Relaxed structures: P4132 Ta3Al2C(110) on P42/mnm SnO2(110)

1 cell of Ta3Al2C(110) on 3 of SnO2(110), with [001] along [1-10]; the film is strained by −3.5% and −4.6% in the plane and +2.7% along its normal. The learned potential PET-MAD placed the film on the substrate, for up to three pairs of terminations. DFT then relaxed up to 6 Å on each side of the interface, with the rest of the substrate held and the rest of the film rigid, and the same atoms of each slab alone.

The interface (24 Al, 12 C, 72 O, 36 Sn and 36 Ta atoms), relaxed in r2SCAN+rVV10:
180
Lattice="0 6.7203 0 -9.6145 0 0 0 0 50.4" pbc="T T F"
O -6.411 0 7.633
O -3.206 0 7.633
O -0.001 0 7.633
O -8.012 2.111 8.806
O -4.807 2.111 8.806
O -1.602 2.111 8.806
O -8.013 4.6 8.803
O -4.808 4.6 8.803
O -1.603 4.6 8.803
Sn -8.012 6.716 8.798
Sn -4.808 6.716 8.798
Sn -1.603 6.716 8.798
Sn -6.411 3.356 9.069
Sn -3.206 3.356 9.069
Sn -0.001 3.356 9.069
O -9.613 6.716 10.246
O -6.408 6.716 10.246
O -3.203 6.716 10.246
O -6.41 3.359 11.062
O -3.205 3.359 11.062
O -0.001 3.359 11.062
O -8.012 1.313 12.339
O -4.807 1.313 12.339
O -1.602 1.313 12.339
O -8.012 5.403 12.34
O -4.807 5.403 12.34
O -1.603 5.403 12.34
Sn -6.41 6.718 12.292
Sn -3.205 6.718 12.292
Sn 0 6.718 12.292
Sn -8.012 3.358 12.382
Sn -4.808 3.358 12.382
Sn -1.603 3.358 12.382
O -6.41 3.36 13.638
O -3.205 3.36 13.638
O 0 3.36 13.638
O -6.41 0 14.386
O -3.205 0 14.386
O 0 0 14.386
Sn -8.012 0 15.692
Sn -4.807 0 15.692
Sn -1.602 0 15.692
O -8.012 2.054 15.692
O -4.807 2.054 15.692
O -1.602 2.054 15.692
Sn -6.41 3.36 15.692
Sn -3.205 3.36 15.692
Sn 0 3.36 15.692
O -8.012 4.666 15.692
O -4.807 4.666 15.692
O -1.602 4.666 15.692
O -6.41 0 16.998
O -3.205 0 16.998
O 0 0 16.998
O -6.41 3.36 17.746
O -3.205 3.36 17.746
O 0 3.36 17.746
Sn -6.41 0 19.052
Sn -3.205 0 19.052
Sn 0 0 19.052
O -8.012 1.306 19.052
O -4.807 1.306 19.052
O -1.602 1.306 19.052
Sn -8.012 3.36 19.052
Sn -4.807 3.36 19.052
Sn -1.602 3.36 19.052
O -8.012 5.414 19.052
O -4.807 5.414 19.052
O -1.602 5.414 19.052
O -6.41 3.36 20.358
O -3.205 3.36 20.358
O 0 3.36 20.358
O -6.41 0 21.107
O -3.205 0 21.107
O 0 0 21.107
Sn -4.847 0.02 22.431
Sn -1.578 0.042 22.394
O -8.042 2.095 22.419
O -4.778 2.091 22.411
O -1.59 2.103 22.448
Sn -6.399 3.358 22.374
Sn -3.203 3.385 22.403
Sn -0.001 3.401 22.37
Sn -7.977 0.026 22.525
O -8.004 4.67 22.49
O -4.799 4.663 22.469
O -1.608 4.693 22.475
O -3.188 0.078 23.646
O -6.38 0.07 23.716
O -0.013 0.089 23.83
O -6.402 3.136 24.427
O -0.021 3.507 24.465
O -3.184 3.303 24.552
Sn -7.963 3.52 25.583
Sn -3.081 6.505 25.644
Sn -4.848 3.022 25.707
O -7.712 5.526 25.742
O -4.78 1.029 25.841
Sn -1.553 3.358 25.761
O -4.78 5.024 25.914
Sn -9.545 0.04 26.018
O -1.698 1.465 26.162
O -8.279 1.597 26.44
Sn -6.133 6.368 26.741
O -9.368 3.752 27.141
O -6.638 3.239 27.165
O -2.07 4.625 27.303
O -4.127 2.932 27.788
Ta -8.372 2.646 28.536
Al -5.719 3.685 28.596
Al -3.285 4.41 28.56
Ta -0.451 4.999 28.592
Al -0.83 0.941 29.531
Ta -3.574 1.732 29.469
Al -8.07 0.096 29.602
Ta -5.333 6.218 29.557
C -9.251 3.833 30.14
Al -6.287 1.863 30.386
Al -2.587 6.006 30.369
Ta -1.688 3.363 30.726
Ta -7.224 4.411 30.706
Ta -4.447 3.904 31.166
Ta -8.847 2.227 31.592
C -3.238 2.184 31.584
Ta -0.04 5.537 31.6
C -5.675 5.558 31.645
Ta -4.442 0.531 32.107
Ta -7.226 0.004 32.495
Ta -1.653 1.056 32.511
C -9.249 0.526 32.902
Al -6.309 2.576 32.875
Al -2.578 5.213 32.861
Al -0.841 3.51 33.593
Al -8.057 4.268 33.593
Ta -3.611 2.75 33.74
Ta -5.274 5.039 33.772
Ta -8.428 1.67 34.585
Ta -0.463 6.105 34.582
Al -3.244 0.147 34.733
Al -5.642 0.904 34.734
C -4.445 3.886 35.421
Al -1.504 1.846 35.471
Al -7.386 5.926 35.469
Ta -6.474 3.355 35.821
Ta -2.417 4.418 35.821
Ta -9.254 3.888 36.248
C -8.036 2.206 36.727
Ta -4.011 2.204 36.727
Ta -4.877 5.567 36.726
C -0.856 5.568 36.726
Ta -9.252 0.525 37.204
Ta -6.478 1.055 37.627
Ta -2.414 6.714 37.638
C -4.446 0.527 38.037
Al -1.505 2.568 37.968
Al -7.383 5.203 37.968
Al -5.64 3.509 38.707
Al -3.249 4.256 38.708
Ta -8.439 2.749 38.843
Ta -0.45 5.024 38.845
Ta -3.609 1.663 39.701
Ta -5.277 6.106 39.695
Al -8.04 0.155 39.818
Al -0.845 0.894 39.82
Al -6.293 1.855 40.567
C -9.247 3.888 40.559
Al -2.594 5.912 40.567
Ta -1.661 3.339 40.899
Ta -7.221 4.429 40.899
Ta -4.445 3.882 41.337
Ta -8.826 2.162 41.781
Ta -0.058 5.606 41.781
C -5.674 5.523 41.94
C -3.202 2.255 41.951
Ta -4.439 0.529 42.264
Ta -7.235 0.041 42.573
Ta -1.649 1.009 42.571
Al -6.392 2.646 42.995
Al -2.493 5.122 42.996
C -9.247 0.521 43.073

The strained slab of P4132 Ta3Al2C(110) alone (24 Al, 12 C and 36 Ta atoms), relaxed in r2SCAN+rVV10:
72
Lattice="0 6.7203 0 -9.6145 0 0 0 0 28" pbc="T T F"
Al -5.625 3.588 6.668
Al -3.16 4.354 6.667
Ta -8.486 2.803 6.915
Ta -0.3 5.138 6.914
Al -7.993 0.22 7.802
Al -0.792 1.002 7.799
Ta -3.525 1.715 7.773
Ta -5.259 6.227 7.773
Al -6.233 1.937 8.529
C -9.198 3.971 8.465
Al -2.551 6.005 8.528
Ta -1.623 3.41 8.861
Ta -7.16 4.532 8.863
Ta -4.392 3.971 9.336
Ta -8.77 2.315 9.813
C -3.185 2.293 9.82
C -5.599 5.65 9.82
Ta -0.014 5.628 9.812
Ta -4.392 0.611 10.313
Ta -7.176 0.087 10.71
Ta -1.608 1.135 10.709
C -9.199 0.612 11.11
Al -6.252 2.655 11.061
Al -2.531 5.287 11.059
Al -0.786 3.59 11.801
Al -7.998 4.352 11.8
Ta -3.558 2.821 11.953
Ta -5.225 5.12 11.953
Ta -8.375 1.755 12.787
Ta -0.41 6.189 12.783
Al -3.191 0.231 12.935
Al -5.589 0.988 12.936
C -4.392 3.97 13.622
Al -1.451 1.93 13.673
Al -7.333 6.01 13.671
Ta -6.421 3.439 14.022
Ta -2.364 4.502 14.023
Ta -9.201 3.972 14.45
C -7.983 2.29 14.929
Ta -3.958 2.289 14.928
Ta -4.824 5.651 14.928
C -0.803 5.652 14.928
Ta -9.199 0.609 15.405
Ta -2.361 0.078 15.84
Ta -6.425 1.139 15.829
C -4.393 0.611 16.239
Al -1.452 2.652 16.17
Al -7.33 5.287 16.17
Al -5.587 3.594 16.909
Al -3.197 4.341 16.91
Ta -8.386 2.833 17.044
Ta -0.397 5.108 17.047
Ta -3.557 1.748 17.902
Ta -5.225 6.19 17.896
Al -7.987 0.239 18.019
Al -0.792 0.979 18.022
Al -6.24 1.939 18.769
C -9.194 3.972 18.76
Al -2.541 5.996 18.768
Ta -1.608 3.424 19.101
Ta -7.169 4.513 19.1
Ta -4.392 3.966 19.539
Ta -8.773 2.246 19.982
Ta -0.005 5.69 19.983
C -5.621 5.607 20.141
C -3.15 2.34 20.152
Ta -4.386 0.613 20.465
Ta -7.182 0.125 20.775
Ta -1.596 1.093 20.773
Al -6.339 2.73 21.197
Al -2.44 5.206 21.198
C -9.194 0.605 21.274

The interface (24 Al, 12 C, 72 O, 36 Sn and 36 Ta atoms), relaxed in r2SCAN+rVV10:
180
Lattice="0 6.7203 0 -9.6145 0 0 0 0 48" pbc="T T F"
O -6.411 0 6.504
O -3.206 0 6.504
O -0.001 0 6.504
O -8.012 2.111 7.677
O -4.807 2.111 7.677
O -1.602 2.111 7.677
O -8.013 4.6 7.675
O -4.808 4.6 7.675
O -1.603 4.6 7.675
Sn -8.012 6.716 7.669
Sn -4.808 6.716 7.669
Sn -1.603 6.716 7.669
Sn -6.411 3.356 7.94
Sn -3.206 3.356 7.94
Sn -0.001 3.356 7.94
O -9.613 6.716 9.117
O -6.408 6.716 9.117
O -3.203 6.716 9.117
O -6.41 3.359 9.933
O -3.205 3.359 9.933
O -0.001 3.359 9.933
O -8.012 1.313 11.21
O -4.807 1.313 11.21
O -1.602 1.313 11.21
O -8.012 5.403 11.211
O -4.807 5.403 11.211
O -1.603 5.403 11.211
Sn -6.41 6.718 11.164
Sn -3.205 6.718 11.164
Sn 0 6.718 11.164
Sn -8.012 3.358 11.253
Sn -4.808 3.358 11.253
Sn -1.603 3.358 11.253
O -6.41 3.36 12.509
O -3.205 3.36 12.509
O 0 3.36 12.509
O -6.41 0 13.257
O -3.205 0 13.257
O 0 0 13.257
Sn -8.012 0 14.563
Sn -4.807 0 14.563
Sn -1.602 0 14.563
O -8.012 2.054 14.563
O -4.807 2.054 14.563
O -1.602 2.054 14.563
Sn -6.41 3.36 14.563
Sn -3.205 3.36 14.563
Sn 0 3.36 14.563
O -8.012 4.666 14.563
O -4.807 4.666 14.563
O -1.602 4.666 14.563
O -6.41 0 15.87
O -3.205 0 15.87
O 0 0 15.87
O -6.41 3.36 16.618
O -3.205 3.36 16.618
O 0 3.36 16.618
Sn -6.41 0 17.924
Sn -3.205 0 17.924
Sn 0 0 17.924
O -8.012 1.306 17.924
O -4.807 1.306 17.924
O -1.602 1.306 17.924
Sn -8.012 3.36 17.924
Sn -4.807 3.36 17.924
Sn -1.602 3.36 17.924
O -8.012 5.414 17.924
O -4.807 5.414 17.924
O -1.602 5.414 17.924
O -6.41 3.36 19.23
O -3.205 3.36 19.23
O 0 3.36 19.23
O -6.41 0 19.978
O -3.205 0 19.978
O 0 0 19.978
Sn -0.008 3.344 21.246
Sn -6.398 3.377 21.249
Sn -8.014 0.003 21.309
Sn -4.803 0.016 21.282
O -1.621 2.042 21.285
O -7.998 2.059 21.294
O -4.799 2.064 21.27
Sn -3.204 3.358 21.259
O -8.021 4.665 21.305
O -4.787 4.678 21.296
O -1.609 4.657 21.281
Sn -1.607 6.706 21.292
O -6.376 0.01 22.613
O -3.213 0.008 22.641
O -0.03 0.027 22.619
O -3.201 3.338 23.343
O -0.054 3.296 23.27
O -6.333 3.383 23.279
O -7.95 5.362 24.434
O -8.085 1.355 24.451
Sn -7.998 3.359 24.466
O -1.631 5.393 24.489
O -4.745 1.333 24.577
Sn -4.781 3.36 24.623
Sn -1.604 3.354 24.598
Sn -6.478 0.099 24.673
Sn -9.558 6.626 24.696
Sn -3.214 6.69 24.713
O -4.893 5.387 24.992
O -1.603 1.327 25.085
O -6.433 3.147 25.846
O -9.564 3.512 25.822
O -3.144 3.564 26.072
C -3.276 6.583 26.987
Al -6.167 1.985 27.169
Al -0.287 4.59 27.166
Ta -1.268 0.465 27.292
Ta -5.351 5.995 27.276
Ta -2.954 4.601 27.844
Ta -8.103 6.619 27.893
C -9.373 1.563 28.266
C -6.831 4.948 28.303
Ta -3.754 1.439 28.358
Ta -8.109 3.241 28.828
Ta -1.278 2.645 29.234
Ta -5.309 3.8 29.249
C -3.295 3.22 29.489
Al -6.257 1.197 29.572
Al -0.397 5.261 29.558
Al -2.113 0.245 30.311
Al -4.51 6.204 30.276
Ta -8.941 1.012 30.453
Ta -7.306 5.451 30.474
Ta -4.11 2.075 31.257
Ta -2.518 4.373 31.251
Al -6.918 2.856 31.434
Al -9.328 3.614 31.421
C -8.121 6.6 32.108
Al -1.455 1.919 32.169
Al -5.165 4.553 32.156
Ta -6.093 0.403 32.514
Ta -0.535 6.06 32.514
Ta -3.315 6.593 32.941
Ta -8.553 1.552 33.419
C -4.532 1.553 33.419
Ta -7.686 4.91 33.42
C -2.097 4.911 33.42
Ta -3.313 3.23 33.897
Ta -6.09 2.699 34.331
Ta -0.539 3.76 34.32
Al -1.45 1.189 34.675
C -8.122 3.233 34.727
Al -5.177 5.273 34.676
Al -6.921 0.248 35.413
Al -9.323 6.212 35.41
Ta -4.138 1.013 35.563
Ta -2.489 5.45 35.56
Ta -8.948 2.087 36.386
Ta -7.291 4.375 36.389
Al -2.113 2.85 36.531
Al -4.513 3.61 36.533
C -3.31 6.592 37.233
Al -6.251 1.909 37.273
Al -0.375 4.551 37.271
Ta -1.289 0.401 37.611
Ta -5.333 6.061 37.611
Ta -8.12 6.59 38.008
C -9.317 1.538 38.515
Ta -3.737 1.572 38.517
C -6.918 4.928 38.517
Ta -2.886 4.888 38.516
Ta -8.117 3.23 38.97
Ta -1.27 2.686 39.402
Ta -5.357 3.775 39.394
Al -6.255 1.18 39.792
Al -0.365 5.277 39.789
C -3.314 3.231 39.872
Ta -8.987 0.957 40.549
Al -2.105 0.284 40.613
Ta -7.246 5.499 40.551
Al -4.513 6.165 40.611
Ta -4.071 2.059 41.394
Ta -2.541 4.388 41.4
Al -6.848 2.889 41.617
Al -9.378 3.573 41.618

The strained slab of P4132 Ta3Al2C(110) alone (24 Al, 12 C and 36 Ta atoms), relaxed in r2SCAN+rVV10:
72
Lattice="0 6.7203 0 -9.6145 0 0 0 0 28" pbc="T T F"
C -3.269 6.611 6.749
Al -6.16 1.944 6.753
Al -0.378 4.558 6.753
Ta -1.258 0.399 7.194
Ta -5.281 6.103 7.195
Ta -8.076 6.611 7.537
C -9.322 1.612 7.854
C -6.831 4.889 7.853
Ta -3.703 1.566 7.964
Ta -2.835 4.937 7.965
Ta -8.077 3.251 8.393
Ta -1.247 2.702 8.873
Ta -5.292 3.8 8.873
Al -6.218 1.214 9.205
C -3.269 3.251 9.234
Al -0.32 5.288 9.205
Al -2.064 0.259 9.953
Al -4.475 6.242 9.954
Ta -8.921 1.025 10.085
Ta -7.232 5.477 10.085
Ta -4.08 2.104 10.94
Ta -2.459 4.398 10.941
Al -6.879 2.87 11.07
Al -9.274 3.632 11.07
C -8.077 6.61 11.736
Al -1.407 1.936 11.815
Al -5.132 4.565 11.817
Ta -6.049 0.422 12.168
Ta -0.491 6.08 12.168
Ta -3.271 6.613 12.595
Ta -8.509 1.572 13.074
C -4.488 1.573 13.073
Ta -7.642 4.929 13.074
C -2.053 4.931 13.074
Ta -3.269 3.25 13.551
Ta -6.046 2.719 13.985
Ta -0.495 3.78 13.974
Al -1.406 1.208 14.329
Al -5.132 5.293 14.33
C -8.078 3.253 14.381
Al -6.876 0.268 15.067
Al -9.279 6.232 15.064
Ta -4.093 1.033 15.217
Ta -2.445 5.47 15.215
Ta -8.904 2.107 16.041
Ta -7.247 4.395 16.044
Al -2.069 2.87 16.185
Al -4.469 3.63 16.188
Al -6.206 1.929 16.927
Al -0.33 4.57 16.925
C -3.266 6.611 16.887
Ta -1.245 0.421 17.266
Ta -5.288 6.081 17.265
Ta -8.076 6.61 17.663
C -9.273 1.558 18.169
Ta -3.693 1.592 18.171
C -6.874 4.948 18.171
Ta -2.842 4.907 18.17
Ta -8.073 3.25 18.625
Ta -5.313 3.795 19.049
Ta -1.225 2.706 19.056
Al -6.211 1.2 19.446
Al -0.32 5.297 19.444
C -3.27 3.251 19.526
Ta -8.943 0.977 20.203
Ta -7.201 5.519 20.205
Al -2.06 0.304 20.267
Al -4.469 6.185 20.265
Ta -4.027 2.079 21.048
Ta -2.497 4.408 21.054
Al -6.804 2.909 21.271
Al -9.334 3.592 21.272

The interface (24 Al, 12 C, 72 O, 36 Sn and 36 Ta atoms), relaxed in r2SCAN+rVV10:
180
Lattice="0 6.7203 0 -9.6145 0 0 0 0 48" pbc="T T F"
O -6.411 0 6.611
O -3.206 0 6.611
O -0.001 0 6.611
O -8.012 2.111 7.784
O -4.807 2.111 7.784
O -1.602 2.111 7.784
O -8.013 4.6 7.781
O -4.808 4.6 7.781
O -1.603 4.6 7.781
Sn -8.012 6.716 7.776
Sn -4.808 6.716 7.776
Sn -1.603 6.716 7.776
Sn -6.411 3.356 8.046
Sn -3.206 3.356 8.046
Sn -0.001 3.356 8.046
O -9.613 6.716 9.224
O -6.408 6.716 9.224
O -3.203 6.716 9.224
O -6.41 3.359 10.04
O -3.205 3.359 10.04
O -0.001 3.359 10.04
O -8.012 1.313 11.317
O -4.807 1.313 11.317
O -1.602 1.313 11.317
O -8.012 5.403 11.318
O -4.807 5.403 11.318
O -1.603 5.403 11.318
Sn -6.41 6.718 11.27
Sn -3.205 6.718 11.27
Sn 0 6.718 11.27
Sn -8.012 3.358 11.36
Sn -4.808 3.358 11.36
Sn -1.603 3.358 11.36
O -6.41 3.36 12.616
O -3.205 3.36 12.616
O 0 3.36 12.616
O -6.41 0 13.364
O -3.205 0 13.364
O 0 0 13.364
Sn -8.012 0 14.67
Sn -4.807 0 14.67
Sn -1.602 0 14.67
O -8.012 2.054 14.67
O -4.807 2.054 14.67
O -1.602 2.054 14.67
Sn -6.41 3.36 14.67
Sn -3.205 3.36 14.67
Sn 0 3.36 14.67
O -8.012 4.666 14.67
O -4.807 4.666 14.67
O -1.602 4.666 14.67
O -6.41 0 15.976
O -3.205 0 15.976
O 0 0 15.976
O -6.41 3.36 16.724
O -3.205 3.36 16.724
O 0 3.36 16.724
Sn -6.41 0 18.03
Sn -3.205 0 18.03
Sn 0 0 18.03
O -8.012 1.306 18.03
O -4.807 1.306 18.03
O -1.602 1.306 18.03
Sn -8.012 3.36 18.03
Sn -4.807 3.36 18.03
Sn -1.602 3.36 18.03
O -8.012 5.414 18.03
O -4.807 5.414 18.03
O -1.602 5.414 18.03
O -6.41 3.36 19.336
O -3.205 3.36 19.336
O 0 3.36 19.336
O -6.41 0 20.084
O -3.205 0 20.084
O 0 0 20.084
Sn -4.82 0.006 21.361
O -7.996 2.047 21.392
O -1.62 2.049 21.416
O -4.816 2.058 21.404
Sn -9.611 3.34 21.383
Sn -6.414 3.378 21.396
Sn -3.213 3.361 21.37
O -8.03 4.665 21.375
O -4.8 4.669 21.373
O -1.6 4.653 21.403
Sn -8.014 6.715 21.42
Sn -1.591 6.707 21.363
O -0.029 0.052 22.717
O -6.386 6.625 22.709
O -3.206 6.692 22.653
O -9.608 3.329 23.433
O -3.243 3.4 23.444
O -6.407 3.462 23.455
O -4.846 1.296 24.506
Sn -3.192 0.008 24.64
O -7.972 1.405 24.563
Sn -1.605 3.432 24.645
O -8.044 5.375 24.62
O -1.595 5.427 24.626
Sn -4.837 3.29 24.736
Sn -9.582 0.032 24.789
Sn -6.449 0.015 24.768
Sn -8.02 3.388 24.8
O -1.675 1.401 24.939
O -4.686 5.32 25.075
O -0.14 3.37 26.098
O -6.359 3.457 26.142
O -3.199 3.121 26.167
Ta -2.574 1.366 27.144
Ta -4.301 5.948 27.221
Al -9.443 0.539 27.405
Al -6.976 6.605 27.416
Al -1.619 5.607 27.95
Al -5.213 1.571 28.056
Ta -0.503 3.098 28.147
C -8.168 3.611 28.179
Ta -6.204 4.067 28.218
Ta -3.383 3.617 28.656
Ta -7.752 1.874 29.246
C -2.117 1.968 29.18
C -4.613 5.238 29.243
Ta -8.639 5.312 29.259
Ta -3.372 0.257 29.767
Ta -0.611 0.805 30.135
Ta -6.142 6.405 30.132
Al -5.238 2.284 30.518
Al -1.531 4.933 30.48
C -8.185 0.239 30.6
Al -9.402 3.231 31.252
Al -6.984 3.983 31.251
Ta -2.55 2.477 31.359
Ta -4.21 4.746 31.377
Ta -7.362 1.388 32.238
Ta -9.021 5.822 32.239
Al -4.584 0.621 32.376
Al -2.176 6.588 32.367
Al -0.441 1.564 33.113
C -3.382 3.604 33.063
Al -6.323 5.644 33.111
Ta -5.411 3.073 33.463
Ta -1.354 4.136 33.463
Ta -8.191 3.606 33.89
C -6.973 1.925 34.369
Ta -2.948 1.923 34.369
C -9.408 5.287 34.368
Ta -3.814 5.285 34.369
Ta -8.189 0.243 34.846
Ta -5.415 0.773 35.269
Ta -1.351 6.433 35.28
Al -0.438 2.286 35.625
Al -6.326 4.922 35.624
C -3.383 0.246 35.676
Al -4.585 3.225 36.359
Al -2.182 3.982 36.362
Ta -7.367 2.462 36.5
Ta -9.012 4.747 36.503
Ta -2.542 1.38 37.341
Ta -4.219 5.826 37.337
Al -9.393 0.615 37.471
Al -6.982 6.59 37.469
C -8.186 3.606 38.16
Al -5.254 1.579 38.251
Al -1.509 5.625 38.254
Ta -0.594 3.06 38.543
Ta -6.164 4.148 38.542
Ta -3.381 3.601 38.922
C -2.181 1.949 39.463
Ta -7.743 1.977 39.53
Ta -8.637 5.232 39.529
C -4.577 5.26 39.459
Ta -3.379 0.242 39.933
Ta -0.583 0.777 40.276
Ta -6.181 6.432 40.275
C -8.188 0.243 40.658
Al -5.196 2.2 40.878
Al -1.559 5 40.878
Ta -2.503 2.548 41.447
Ta -4.251 4.654 41.442
Al -9.425 3.186 41.46
Al -6.943 4.021 41.455

The strained slab of P4132 Ta3Al2C(110) alone (24 Al, 12 C and 36 Ta atoms), relaxed in r2SCAN+rVV10:
72
Lattice="0 6.7203 0 -9.6145 0 0 0 0 28" pbc="T T F"
Al -9.446 0.666 6.842
Al -6.979 6.513 6.842
Ta -2.516 1.306 6.919
Ta -4.294 5.874 6.919
Al -5.216 1.647 7.432
Al -1.594 5.532 7.433
C -8.212 3.59 7.742
Ta -0.604 3.04 8.094
Ta -6.206 4.139 8.094
Ta -3.405 3.59 8.374
Ta -7.745 1.848 8.82
Ta -8.679 5.331 8.82
C -2.207 1.887 8.899
C -4.603 5.293 8.899
Ta -3.405 0.229 9.404
Ta -0.605 0.777 9.787
Ta -6.205 6.402 9.787
Al -5.267 2.254 10.085
Al -1.543 4.925 10.085
C -8.212 0.23 10.2
Al -9.418 3.224 10.878
Al -7.006 3.955 10.877
Ta -2.554 2.463 11.002
Ta -4.256 4.715 11.002
Ta -7.397 1.378 11.86
Ta -9.027 5.802 11.859
Al -4.608 0.618 11.998
Al -2.201 6.561 11.999
Al -0.464 1.549 12.743
C -3.405 3.589 12.693
Al -6.346 5.63 12.741
Ta -5.434 3.058 13.093
Ta -1.377 4.121 13.093
Ta -8.214 3.591 13.52
C -6.996 1.91 13.999
Ta -2.97 1.908 13.999
C -9.431 5.272 13.998
Ta -3.837 5.27 13.998
Ta -8.211 0.229 14.476
Ta -5.438 0.758 14.899
Ta -1.374 6.418 14.91
C -3.406 0.231 15.306
Al -0.461 2.271 15.255
Al -6.349 4.907 15.254
Al -4.607 3.21 15.989
Al -2.205 3.967 15.992
Ta -7.39 2.447 16.13
Ta -9.034 4.732 16.133
Ta -2.564 1.365 16.971
Ta -4.242 5.812 16.967
Al -9.416 0.6 17.101
Al -7.005 6.575 17.099
C -8.208 3.591 17.79
Al -5.276 1.564 17.881
Al -1.532 5.611 17.884
Ta -0.617 3.046 18.172
Ta -6.187 4.133 18.172
Ta -3.404 3.587 18.551
C -2.204 1.934 19.093
C -4.6 5.246 19.089
Ta -7.765 1.962 19.16
Ta -8.66 5.217 19.159
Ta -3.402 0.227 19.563
Ta -0.606 0.762 19.905
Ta -6.204 6.417 19.905
C -8.211 0.228 20.287
Al -5.218 2.186 20.507
Al -1.581 4.985 20.507
Ta -2.525 2.533 21.076
Al -9.447 3.171 21.09
Al -6.966 4.006 21.084
Ta -4.274 4.64 21.072
